Relaxed structures from a DFT study of a recoiling N atom in AlN (P63mc); wurtzite structure, bonded to 4 Al, 192-atom cell at 0 K, 59° from pointing at a bonded neighbour, on a line that passes 0.5 Å from the Al atom 3.6 Å ahead

They can include metastable forms, forms that only their symmetry keeps from distorting, and reference structures, such as a clean host or a free molecule. Many lattices were held, and may come from another functional. Learned potentials proposed many of the starting structures, and made any amorphous part.

A supercell after a recoil (96 Al and 96 N atoms), relaxed in r2SCAN:
192
Lattice="4.6548 8.0624 -9.9511 -4.6548 -8.0624 -9.9511 -4.6548 13.4373 0" pbc="T T T"
N 0.056 1.817 -18.026
N -1.482 4.517 -18.007
N -3.054 7.195 -18.01
N -4.599 9.883 -18.019
N -3.054 12.567 -18.018
Al -1.497 0.929 -17.427
Al -3.049 3.616 -17.421
Al 0.074 3.603 -17.439
Al -1.501 6.309 -17.416
Al -3.048 8.989 -17.427
Al -4.603 11.674 -17.43
N -1.496 0.926 -15.528
N -3.044 3.615 -15.524
N 0.055 3.599 -15.539
N -4.604 6.301 -15.52
N -1.508 6.305 -15.524
N -6.151 8.985 -15.536
N -3.045 8.987 -15.531
N 0.061 8.994 -15.513
N -4.601 11.674 -15.528
N -1.495 11.678 -15.529
N -3.053 14.362 -15.533
Al -4.6 9.875 -14.952
Al -1.493 -0.861 -14.939
Al -3.045 1.825 -14.934
Al 0.052 1.814 -14.935
Al -4.598 4.509 -14.933
Al -1.494 4.512 -14.939
Al 1.594 4.485 -14.911
Al -6.155 7.195 -14.933
Al -3.056 7.197 -14.932
Al 0.03 7.201 -14.903
Al -1.5 9.887 -14.933
Al -3.045 12.572 -14.948
N -3.046 -3.565 -13.052
N -4.617 -0.856 -13.057
N -4.601 9.867 -13.059
N -3.04 12.577 -13.058
N -1.499 -0.87 -13.035
N -3.045 1.821 -13.033
N 0.048 1.818 -13.035
N -4.598 4.508 -13.033
N -1.494 4.508 -13.041
N 1.603 4.495 -13.024
N -6.149 7.199 -13.029
N -3.048 7.193 -13.036
N 0.043 7.206 -13.021
N -1.505 9.888 -13.036
N 1.58 9.906 -12.995
N 0.048 12.58 -13.027
N -1.506 15.258 -13.037
Al -3.076 -1.773 -12.508
Al 1.623 6.312 -12.487
Al -4.578 11.658 -12.496
Al -4.601 0.929 -12.447
Al -1.499 0.923 -12.442
Al -6.152 3.613 -12.442
Al -3.046 3.615 -12.446
Al 0.052 3.611 -12.438
Al -7.696 6.298 -12.435
Al -4.598 6.3 -12.445
Al -1.497 6.298 -12.439
Al -6.15 8.99 -12.449
Al -3.05 8.984 -12.446
Al 0.043 8.994 -12.428
Al -1.5 11.678 -12.442
Al -3.054 14.36 -12.445
Al 0.046 14.368 -12.438
Al -1.501 17.044 -12.433
N -3.111 -1.8 -10.638
N 1.609 6.303 -10.572
N -3.043 8.978 -10.552
N 3.155 8.985 -10.572
N -4.563 11.641 -10.629
N 0.05 19.738 -10.573
N -4.61 -4.452 -10.533
N -6.161 -1.757 -10.545
N -4.594 0.925 -10.546
N -1.501 0.888 -10.524
N -6.148 3.611 -10.545
N -3.045 3.612 -10.549
N 0.049 3.607 -10.545
N -7.698 6.298 -10.541
N -4.599 6.304 -10.548
N -1.494 6.296 -10.545
N -6.156 8.999 -10.525
N 0.051 8.99 -10.536
N -1.498 11.675 -10.544
N 1.604 11.686 -10.533
N -3.059 14.357 -10.546
N 0.045 14.365 -10.541
N -1.5 17.043 -10.54
Al -1.509 -0.958 -10.131
Al -4.607 -6.255 -9.974
Al -3.066 -3.554 -9.993
Al -6.159 -3.544 -9.952
Al -4.603 -0.869 -9.976
Al -6.149 1.821 -9.956
Al -7.709 4.501 -9.969
Al -4.6 4.512 -9.961
Al -1.496 4.509 -9.953
Al 1.605 4.516 -9.971
Al -6.152 7.192 -9.956
Al -3.043 7.193 -9.954
Al 0.061 7.195 -9.965
Al 3.157 7.197 -9.979
Al -1.5 9.883 -9.952
Al 1.61 9.884 -9.97
Al -3.063 12.561 -9.966
Al 1.597 15.261 -9.956
Al 0.052 17.95 -9.97
Al -3.046 1.822 -9.948
Al 0.049 1.817 -9.945
Al -4.581 9.883 -9.939
Al 0.047 12.574 -9.95
Al -1.509 15.253 -9.948
N -1.574 -1.58 -8.404
N -4.603 -0.85 -8.071
N -6.15 1.824 -8.059
N -3.073 1.899 -8.057
N 0.074 1.894 -8.058
N -4.619 4.534 -8.065
N -1.494 4.52 -8.054
N 1.623 4.537 -8.071
N -6.16 7.192 -8.062
N -3.035 7.174 -8.059
N 0.063 7.203 -8.062
N 3.164 7.206 -8.073
N -1.492 9.884 -8.055
N 1.615 9.891 -8.067
N -3.09 12.562 -8.067
N 0.047 12.571 -8.053
N -1.513 15.249 -8.053
N -4.546 9.8 -8.045
Al -4.59 0.954 -7.458
Al -6.156 3.617 -7.475
Al -3.072 3.673 -7.46
Al 0.082 3.667 -7.467
Al -7.709 6.294 -7.478
Al -4.598 6.312 -7.466
Al -1.485 6.304 -7.468
Al 1.619 6.318 -7.475
Al -6.12 8.969 -7.475
Al -3.014 8.952 -7.45
Al 0.064 8.998 -7.476
Al -1.516 11.677 -7.469
Al -3.079 14.356 -7.459
Al 0.045 14.363 -7.466
Al -1.497 17.048 -7.483
Al -3.08 -1.637 -7.367
Al -4.619 11.626 -7.436
N -1.499 -0.554 -7.269
Al -1.498 1.211 -7.334
N 0.069 3.646 -5.57
N -3.064 3.652 -5.563
N -4.607 6.313 -5.57
N -1.494 6.303 -5.572
N 1.613 6.312 -5.573
N -6.163 8.99 -5.587
N -3.031 8.965 -5.556
N 0.061 8.997 -5.578
N -1.489 11.678 -5.571
N -3.059 14.363 -5.559
N -3.121 -1.818 -5.517
N -4.543 11.611 -5.528
N -1.498 1.088 -5.442
Al -1.484 -0.828 -5.19
Al -4.613 4.527 -4.972
Al -1.494 4.517 -4.976
Al 1.62 4.518 -4.994
Al -6.162 7.195 -4.983
Al -3.044 7.187 -4.971
Al 0.051 7.207 -4.997
Al -4.586 9.859 -4.964
Al -1.494 9.886 -4.979
Al -3.045 12.562 -4.969
Al -3.077 1.873 -4.925
Al 0.083 1.869 -4.928
N -1.501 -0.858 -3.165
N -1.497 4.512 -3.075
N -3.055 7.192 -3.076
N -4.606 9.864 -3.072
N -1.497 9.886 -3.08
N -3.041 12.575 -3.074
N 0.075 1.838 -3.045
Al -1.501 0.917 -2.541
Al -3.056 3.628 -2.475
Al 0.055 3.621 -2.488
Al -1.502 6.305 -2.493
Al -3.049 8.987 -2.49
Al -4.621 11.683 -2.541
N -3.046 8.988 -0.593

A supercell after a recoil (96 Al and 96 N atoms), relaxed in r2SCAN:
192
Lattice="4.6548 8.0624 -9.9511 -4.6548 -8.0624 -9.9511 -4.6548 13.4373 0" pbc="T T T"
N 0.056 1.831 -18.024
N -1.492 4.514 -18.018
N -3.085 7.197 -18.006
N -4.613 9.887 -18.017
N -3.06 12.583 -18.021
Al -1.496 0.92 -17.428
Al -3.04 3.606 -17.425
Al 0.034 3.605 -17.429
Al -1.551 6.303 -17.403
Al -3.067 8.99 -17.421
Al -4.605 11.677 -17.43
N -1.496 0.922 -15.53
N -3.036 3.611 -15.532
N 0.054 3.605 -15.547
N -4.618 6.297 -15.517
N -1.546 6.301 -15.512
N -6.156 8.985 -15.527
N -3.063 8.991 -15.52
N 0.034 8.991 -15.525
N -4.606 11.677 -15.527
N -1.508 11.683 -15.524
N -3.05 14.363 -15.532
Al -1.5 -0.869 -14.938
Al -3.052 1.822 -14.947
Al 0.056 1.816 -14.945
Al -4.579 4.509 -14.925
Al -1.497 4.514 -14.934
Al 1.585 4.508 -14.913
Al -6.165 7.196 -14.93
Al -3.078 7.201 -14.924
Al -0.01 7.209 -14.899
Al -4.61 9.887 -14.934
Al -1.51 9.891 -14.936
Al -3.057 12.573 -14.933
N -3.067 1.832 -13.057
N 0.056 1.829 -13.056
N -3.056 -3.566 -13.042
N -4.615 -0.865 -13.05
N -1.509 -0.862 -13.035
N -4.598 4.515 -13.03
N -1.496 4.509 -13.04
N 1.603 4.492 -13.026
N -6.157 7.205 -13.028
N -3.062 7.199 -13.028
N 0.028 7.208 -13.013
N -4.608 9.889 -13.031
N -1.506 9.89 -13.038
N 1.597 9.88 -13.04
N -3.061 12.571 -13.034
N 0.045 12.569 -13.029
N -1.508 15.251 -13.036
Al -3.072 -1.769 -12.488
Al -1.509 0.954 -12.488
Al 1.619 6.311 -12.501
Al -6.154 8.991 -12.45
Al -4.603 0.923 -12.445
Al -6.139 3.607 -12.424
Al -3.05 3.62 -12.448
Al 0.051 3.615 -12.439
Al -7.704 6.305 -12.434
Al -4.609 6.304 -12.438
Al -1.508 6.3 -12.438
Al -3.051 8.99 -12.447
Al 0.046 8.993 -12.442
Al -4.609 11.678 -12.442
Al -1.507 11.676 -12.441
Al -3.06 14.361 -12.443
Al 0.045 14.359 -12.439
Al -1.509 17.036 -12.423
N -3.091 -1.779 -10.599
N -1.519 0.986 -10.62
N -3.061 3.638 -10.557
N 1.609 6.3 -10.578
N -3.044 8.988 -10.555
N 3.157 8.978 -10.577
N 1.603 11.673 -10.551
N 0.051 19.735 -10.575
N -4.608 -4.454 -10.543
N -6.165 -1.764 -10.548
N -4.605 0.922 -10.545
N -6.148 3.61 -10.533
N 0.049 3.617 -10.547
N -7.702 6.31 -10.538
N -4.612 6.316 -10.541
N -1.501 6.299 -10.546
N -6.155 9.003 -10.53
N 0.054 8.991 -10.546
N -4.628 11.684 -10.532
N -1.508 11.674 -10.543
N -3.064 14.355 -10.543
N 0.04 14.36 -10.543
N -1.508 17.039 -10.533
Al -1.55 -0.813 -10.083
Al -4.61 -6.254 -9.974
Al -6.164 -3.548 -9.965
Al -3.062 -3.546 -10.034
Al 0.038 1.824 -9.968
Al -3.068 1.851 -9.964
Al -7.713 4.505 -9.974
Al -4.609 4.524 -9.95
Al -1.503 4.51 -9.957
Al 1.601 4.515 -9.967
Al -3.047 7.194 -9.96
Al 0.061 7.192 -9.977
Al 3.157 7.189 -9.983
Al -1.495 9.881 -9.956
Al 1.612 9.877 -9.974
Al 0.05 12.569 -9.962
Al 0.048 17.948 -9.97
Al -4.617 -0.867 -9.945
Al -6.157 1.82 -9.946
Al -6.158 7.206 -9.946
Al -4.583 9.887 -9.949
Al -3.063 12.567 -9.943
Al -1.513 15.251 -9.946
Al 1.592 15.255 -9.95
N -1.905 -0.505 -8.325
N -4.692 -0.872 -8.052
N -6.177 1.83 -8.054
N 0.054 1.832 -8.069
N -3.129 1.936 -8.074
N -1.498 4.504 -8.059
N 1.604 4.514 -8.065
N -4.635 4.553 -8.056
N -3.029 7.154 -8.064
N 0.063 7.19 -8.071
N 3.158 7.199 -8.075
N -4.5 9.782 -8.071
N -1.474 9.874 -8.055
N 1.619 9.883 -8.071
N 0.078 12.572 -8.065
N -1.52 15.248 -8.051
N -6.167 7.244 -8.05
N -3.002 12.549 -8.046
Al -4.619 0.944 -7.474
Al -1.565 1.074 -7.492
Al -6.167 3.624 -7.472
Al 0.058 3.617 -7.473
Al -3.084 3.675 -7.46
Al -7.704 6.308 -7.476
Al -4.609 6.326 -7.462
Al -1.478 6.282 -7.473
Al 1.612 6.299 -7.477
Al -2.981 8.912 -7.457
Al -6.097 9.038 -7.452
Al 0.075 8.977 -7.479
Al -1.441 11.667 -7.459
Al -3.071 14.344 -7.456
Al 0.033 14.361 -7.463
Al -1.505 17.046 -7.477
Al -3.121 -1.675 -7.399
N -1.327 -1.393 -7.262
Al -4.328 11.48 -7.303
N -1.516 0.951 -5.606
N -3.064 3.625 -5.562
N 0.054 3.601 -5.573
N -4.607 6.308 -5.566
N -1.488 6.281 -5.575
N 1.608 6.294 -5.574
N -3.015 8.939 -5.561
N -6.155 9.008 -5.57
N 0.064 8.978 -5.583
N -1.45 11.664 -5.565
N -3.053 14.343 -5.559
N -3.192 -1.795 -5.507
N -4.421 11.561 -5.411
Al -1.462 -0.943 -5.253
Al -3.062 1.816 -4.985
Al 0.041 1.8 -4.988
Al -4.614 4.513 -4.975
Al -1.498 4.494 -4.982
Al 1.601 4.498 -4.992
Al -6.162 7.198 -4.981
Al -3.036 7.165 -4.969
Al 0.052 7.191 -4.993
Al -1.484 9.873 -4.974
Al -4.557 9.815 -4.909
Al -2.979 12.564 -4.914
N -1.493 -0.884 -3.184
N 0.051 1.812 -3.087
N -1.5 4.501 -3.082
N -3.051 7.18 -3.075
N -1.5 9.88 -3.076
N -4.6 9.836 -3.035
N -3.018 12.58 -3.035
Al -4.611 11.671 -2.551
Al -1.504 0.885 -2.546
Al -3.055 3.605 -2.499
Al 0.044 3.598 -2.51
Al -1.501 6.293 -2.491
Al -3.04 8.97 -2.471
N -3.047 8.981 -0.582
